Relaxed surfaces of WTi4Si5As5 (P4/n)

Miller indices refer to the conventional cell with roughly a = 7.7 Å, c = 7.8 Å. A slab's termination, or an adsorbate's site, needn't be the most stable one. Unless it was free, the lattice is the bulk crystal's, which may come from another functional.

A (001) slab (20 As, 20 Si, 16 Ti and 4 W atoms), relaxed in r2SCAN:
60
Lattice="7.7354 0 0 0 7.7354 0 0 0 28.5747" pbc="T T F"
As 5.048 0.326 7.436
As 6.555 3.542 7.436
As 3.542 5.048 7.436
As 0.326 6.555 7.436
As 1.934 1.934 7.603
Ti 7.333 1.146 8.372
Ti 4.271 2.722 8.372
Ti 1.146 4.271 8.372
Ti 2.722 7.333 8.372
W 5.802 5.802 8.501
Si 1.156 0.375 10.394
Si 3.493 1.156 10.394
Si 5.802 1.934 10.403
Si 0.375 2.712 10.394
Si 2.712 3.493 10.394
Si 5.028 4.25 10.432
Si 7.353 5.028 10.432
Si 1.934 5.802 10.403
Si 4.25 6.575 10.432
Si 6.575 7.353 10.432
W 1.934 1.934 12.35
Ti 5.03 0.401 12.407
Ti 6.573 3.467 12.407
Ti 3.467 5.03 12.407
Ti 0.401 6.573 12.407
As 7.364 1.15 13.394
As 4.239 2.718 13.394
As 1.15 4.239 13.394
As 5.802 5.802 13.418
As 2.718 7.364 13.394
As 5.017 0.372 15.181
As 1.934 1.934 15.157
As 6.586 3.496 15.181
As 3.496 5.017 15.181
As 0.372 6.586 15.181
Ti 7.334 1.162 16.167
Ti 4.269 2.705 16.167
Ti 1.162 4.269 16.167
W 5.802 5.802 16.225
Ti 2.705 7.334 16.167
Si 1.161 0.382 18.143
Si 3.486 1.161 18.143
Si 0.382 2.707 18.143
Si 2.707 3.486 18.143
Si 5.802 1.934 18.172
Si 5.024 4.242 18.18
Si 7.361 5.024 18.18
Si 1.934 5.802 18.172
Si 4.242 6.579 18.18
Si 6.579 7.361 18.18
W 1.934 1.934 20.074
Ti 5.013 0.403 20.203
Ti 6.59 3.465 20.203
Ti 3.465 5.013 20.203
Ti 0.403 6.59 20.203
As 5.802 5.802 20.972
As 7.409 1.18 21.139
As 4.194 2.688 21.139
As 1.18 4.194 21.139
As 2.688 7.409 21.139
